Relaxed structures: Aea2 Si2CN4(100) on F-43m InP(110)

3 cells of Si2CN4(100) on 4 of InP(110), with [01-1] along [1-1-2]; the film is strained by −0.6% and −2.5% in the plane and +1.5% along its normal. The learned potential PET-MAD placed the film on the substrate, for up to three pairs of terminations. DFT then relaxed up to 6 Å on each side of the interface, with the rest of the substrate held and the rest of the film rigid, and the same atoms of each slab alone.

The interface (21 C, 44 In, 84 N, 44 P and 42 Si atoms), relaxed in r2SCAN+rVV10:
235
Lattice="4.162 5.886 0 -12.4861 5.886 0 0 0 53.76" pbc="T T F"
P -6.245 4.235 6.665
P -2.083 4.235 6.665
P 2.079 4.235 6.665
P -6.245 10.121 6.665
In -8.327 5.468 7.326
In -4.165 5.468 7.326
In -0.003 5.468 7.326
In -8.327 11.354 7.326
In -2.079 2.93 8.885
In -10.403 8.816 8.885
In -6.24 8.816 8.885
In -2.079 8.816 8.885
P 0.002 1.466 8.985
P -8.322 7.352 8.985
P -4.16 7.352 8.985
P 0.002 7.352 8.985
P -6.242 4.383 11.019
P -2.08 4.383 11.019
P 2.082 4.383 11.019
P -6.242 10.269 11.019
In -8.322 5.865 11.079
In -4.16 5.865 11.079
In 0.002 5.865 11.079
In -8.322 11.752 11.079
P 0 1.472 13.125
In -6.243 2.943 13.125
In -2.081 2.943 13.125
In 2.081 2.943 13.125
P -8.324 7.357 13.125
P -4.162 7.357 13.125
P 0 7.357 13.125
In -6.243 8.829 13.125
In 0 0 15.206
P -6.243 4.415 15.206
P -2.081 4.415 15.206
P 2.081 4.415 15.206
In -8.324 5.886 15.206
In -4.162 5.886 15.206
In 0 5.886 15.206
P -6.243 10.301 15.206
P 0 1.472 17.287
In -6.243 2.943 17.287
In -2.081 2.943 17.287
In 2.081 2.943 17.287
P -8.324 7.357 17.287
P -4.162 7.357 17.287
P 0 7.357 17.287
In -6.243 8.829 17.287
In 0 0 19.368
P -6.243 4.415 19.368
P -2.081 4.415 19.368
P 2.081 4.415 19.368
In -8.324 5.886 19.368
In -4.162 5.886 19.368
In 0 5.886 19.368
P -6.243 10.301 19.368
P 0 1.472 21.449
In -6.243 2.943 21.449
In -2.081 2.943 21.449
In 2.081 2.943 21.449
P -8.324 7.357 21.449
P -4.162 7.357 21.449
P 0 7.357 21.449
In -6.243 8.829 21.449
P -6.202 4.434 23.512
P 2.052 4.408 23.545
In -8.336 5.832 23.484
In -4.085 5.841 23.483
P -6.322 10.346 23.478
In -0.075 0.065 23.587
P -2.017 4.364 23.58
In 0.006 5.928 23.555
In -6.275 8.648 25.336
P -4.058 7.507 25.372
P -8.417 7.305 25.558
In -2.05 2.956 25.742
In 2.037 2.954 25.65
In -6.189 3.158 25.732
P 0.006 7.444 25.663
P 0.001 1.391 25.791
In -8.346 5.58 27.406
In 0.195 5.617 27.411
P -2.248 4.87 27.535
In -4.44 6.258 27.497
P -6.129 9.868 27.534
In -8.239 11.327 27.677
P 2.108 4.105 27.9
P -6.184 4.498 27.872
N -4.364 7.578 29.247
Si -5.626 8.713 29.431
N -11.675 6.24 29.539
Si -2.368 4.154 29.633
N -8.985 6.457 29.607
N -0.865 3.248 29.741
C -8.03 7.2 29.799
N -3.679 3.111 29.885
N -7.081 7.912 29.859
C -4.829 2.738 30.024
N -1.791 8.227 30.137
Si -0.078 1.674 30.152
Si -3.19 7.284 30.448
N 0.78 5.456 30.454
Si -10.31 5.693 30.473
N -2.501 5.648 30.684
C 1.793 6.101 30.686
N -5.495 9.927 30.658
N -1.421 0.904 30.9
Si 0.143 3.972 30.943
N 1.058 2.561 31.142
N -3.896 7.859 31.979
Si -4.546 9.481 32.085
N -7.437 4.716 32.159
N -10.52 6.127 32.155
N -0.817 4.21 32.334
Si -1.73 5.651 32.276
C -6.569 5.395 32.647
N -0.708 6.985 32.58
Si -11.066 7.698 32.607
C 0.32 7.578 32.797
N -8.283 10.201 32.816
N -2.851 2.347 33.004
N -5.729 6.12 33.116
C -9.067 9.353 33.16
Si -6.786 10.822 33.332
Si -1.307 2.936 33.383
Si -4.198 6.814 33.353
N -0.038 1.784 33.537
N -2.918 5.68 33.506
N -9.894 8.539 33.501
N -5.569 9.621 33.489
N -1.505 3.702 34.893
N -11.217 5.664 34.893
N -4.28 7.626 34.893
Si 0.022 0.943 35.029
Si -2.753 4.867 35.029
Si -5.528 8.791 35.029
N -4.323 4.356 35.356
N 2.614 6.318 35.356
N -7.098 8.28 35.356
C -5.136 3.493 35.541
C 1.801 5.455 35.541
C -7.91 7.417 35.541
N 0.963 4.631 35.734
N -8.748 6.593 35.734
N -1.811 8.555 35.734
Si -0.301 3.613 36.124
Si -10.012 5.575 36.124
Si -3.076 7.537 36.124
N 0.378 2.058 36.286
N -2.397 5.982 36.286
N -5.172 9.906 36.286
N -1.001 4.011 37.636
N -10.713 5.973 37.636
N -3.776 7.935 37.636
Si 1.088 1.642 37.788
Si -1.686 5.566 37.788
Si -4.461 9.49 37.788
N -7.358 4.621 38.175
N -0.421 6.583 38.175
N -10.133 8.545 38.175
C -6.517 5.444 38.37
C 0.42 7.406 38.37
C -9.291 9.368 38.37
N -2.928 2.389 38.561
N -5.703 6.313 38.561
N -8.477 10.237 38.561
Si -1.359 2.9 38.893
Si -4.134 6.824 38.893
Si -6.909 10.748 38.893
N -0.112 1.733 39.021
N -2.887 5.657 39.021
N -5.662 9.581 39.021
N -1.505 3.702 40.419
N -11.217 5.664 40.419
N -4.28 7.626 40.419
Si 0.022 0.943 40.555
Si -2.753 4.867 40.555
Si -5.528 8.791 40.555
N -4.323 4.356 40.883
N 2.614 6.318 40.883
N -7.098 8.28 40.883
C -5.136 3.493 41.067
C 1.801 5.455 41.067
C -7.91 7.417 41.067
N 0.963 4.631 41.261
N -8.748 6.593 41.261
N -1.811 8.555 41.261
Si -0.301 3.613 41.651
Si -10.012 5.575 41.651
Si -3.076 7.537 41.651
N 0.378 2.058 41.812
N -2.397 5.982 41.812
N -5.172 9.906 41.812
N -1.017 4.024 43.154
N -10.729 5.986 43.154
N -3.792 7.948 43.154
Si 1.14 1.694 43.304
Si -1.635 5.618 43.304
Si -4.41 9.542 43.304
N -7.32 4.779 43.589
N -0.383 6.741 43.589
N -10.094 8.703 43.589
C -6.427 5.458 44.019
C 0.51 7.42 44.019
C -9.202 9.382 44.019
N -2.797 2.26 44.467
Si -1.253 2.959 44.495
N -5.572 6.184 44.467
Si -4.028 6.883 44.495
N -8.346 10.108 44.467
Si -6.803 10.807 44.495
N -0.005 1.785 44.585
N -2.78 5.709 44.585
N -5.554 9.633 44.585
N -1.1 3.983 45.9
N -10.811 5.945 45.9
N -3.874 7.907 45.9
Si 0.498 1.285 46.202
Si -2.276 5.209 46.202
Si -5.051 9.133 46.202
Si 0.408 3.93 46.67
Si -9.303 5.892 46.67
Si -2.366 7.854 46.67
N -5.816 3.466 46.77
C -4.681 3.912 46.844
N 1.121 5.428 46.77
C 2.256 5.874 46.844
N -8.59 7.39 46.77
C -7.455 7.836 46.844
N -0.844 0.511 46.935
N -3.619 4.435 46.935
N -6.394 8.359 46.935
N 1.077 2.544 47.117
N -8.634 4.506 47.117
N -1.698 6.468 47.117

The strained slab of Aea2 Si2CN4(100) alone (21 C, 84 N and 42 Si atoms), relaxed in r2SCAN+rVV10:
147
Lattice="4.162 5.886 0 -12.4861 5.886 0 0 0 30.72" pbc="T T F"
N -2.125 3.277 6.583
N -4.899 7.202 6.583
N -7.674 11.126 6.583
C -5.672 3.276 6.786
N -4.858 4.187 6.78
N 0.415 4.403 6.76
C 1.265 5.238 6.787
N 2.078 6.149 6.78
N -9.296 6.365 6.76
C -8.446 7.2 6.786
N -7.633 8.111 6.78
N -2.36 8.327 6.76
Si -0.451 0.444 6.981
Si -3.226 4.368 6.981
Si -6.001 8.292 6.981
Si -0.753 3.397 7.508
Si -10.464 5.359 7.508
Si -3.527 7.321 7.508
N -0.012 1.861 7.802
N -2.787 5.785 7.802
N -5.562 9.709 7.802
N -1.05 4.037 9.124
N -10.761 5.999 9.124
N -3.824 7.961 9.124
Si 1.019 1.674 9.199
N -7.523 4.863 9.193
Si -1.756 5.598 9.199
N -0.587 6.825 9.193
N -10.298 8.788 9.193
Si -4.53 9.522 9.199
C -6.565 5.45 9.64
C 0.372 7.412 9.64
C -9.339 9.374 9.64
N -2.862 2.165 10.062
N -5.637 6.089 10.062
N -8.411 10.013 10.061
Si -1.366 2.913 10.386
Si -4.141 6.837 10.386
Si -6.916 10.761 10.386
N -0.058 1.807 10.541
N -2.833 5.731 10.541
N -5.607 9.655 10.541
N -1.498 3.721 11.905
N -11.21 5.683 11.905
N -4.273 7.645 11.905
Si 0.029 0.963 12.041
Si -2.746 4.886 12.041
Si -5.521 8.81 12.041
N -4.316 4.376 12.369
N 2.621 6.338 12.369
N -7.091 8.3 12.369
C -5.129 3.512 12.553
C 1.808 5.474 12.553
C -7.903 7.436 12.553
N 0.97 4.65 12.747
N -8.741 6.612 12.747
N -1.804 8.574 12.747
Si -0.294 3.633 13.137
Si -10.005 5.595 13.137
Si -3.068 7.557 13.137
N 0.385 2.077 13.298
N -2.39 6.001 13.298
N -5.165 9.925 13.298
N -0.994 4.03 14.649
N -10.705 5.992 14.649
N -3.769 7.954 14.649
Si 1.095 1.661 14.8
Si -1.679 5.585 14.8
Si -4.454 9.509 14.8
N -7.351 4.64 15.187
N -0.414 6.602 15.187
N -10.125 8.564 15.187
C -6.51 5.464 15.382
C 0.427 7.426 15.382
C -9.284 9.388 15.382
N -2.921 2.409 15.573
N -5.696 6.332 15.573
N -8.47 10.257 15.573
Si -1.352 2.919 15.905
Si -4.127 6.843 15.905
Si -6.902 10.767 15.905
N -0.105 1.752 16.033
N -2.88 5.676 16.033
N -5.655 9.6 16.033
N -1.498 3.721 17.432
N -11.21 5.683 17.432
N -4.273 7.645 17.432
Si 0.029 0.963 17.567
Si -2.746 4.886 17.567
Si -5.521 8.81 17.567
N -4.316 4.376 17.895
N 2.621 6.338 17.895
N -7.091 8.3 17.895
C -5.129 3.512 18.08
C 1.808 5.474 18.08
C -7.903 7.436 18.08
N 0.97 4.65 18.273
N -8.741 6.612 18.273
N -1.804 8.574 18.273
Si -0.294 3.633 18.663
Si -10.005 5.595 18.663
Si -3.068 7.557 18.663
N 0.385 2.077 18.825
N -2.39 6.001 18.825
N -5.165 9.925 18.825
N -1.01 4.043 20.166
N -10.722 6.005 20.166
N -3.785 7.967 20.166
Si 1.147 1.714 20.317
Si -1.628 5.638 20.317
Si -4.402 9.562 20.317
N -7.312 4.798 20.602
N -0.376 6.76 20.602
N -10.087 8.722 20.602
C -6.42 5.477 21.032
C 0.517 7.439 21.032
C -9.195 9.401 21.032
N -2.79 2.279 21.479
Si -1.246 2.978 21.508
N -5.564 6.203 21.479
Si -4.021 6.902 21.508
N -8.339 10.127 21.479
Si -6.795 10.826 21.508
N 0.002 1.805 21.597
N -2.773 5.729 21.597
N -5.547 9.653 21.597
N -1.092 4.002 22.912
N -10.804 5.964 22.912
N -3.867 7.926 22.912
Si 0.506 1.304 23.214
Si -2.269 5.228 23.214
Si -5.044 9.152 23.214
Si 0.416 3.949 23.682
Si -9.296 5.911 23.682
Si -2.359 7.873 23.682
N -5.809 3.485 23.783
N 1.128 5.447 23.783
N -8.583 7.409 23.783
N -0.837 0.53 23.947
C -4.674 3.931 23.856
N -3.612 4.454 23.947
C 2.263 5.893 23.856
C -7.448 7.855 23.856
N -6.386 8.378 23.947
N 1.084 2.564 24.129
N -8.627 4.526 24.129
N -1.691 6.488 24.129
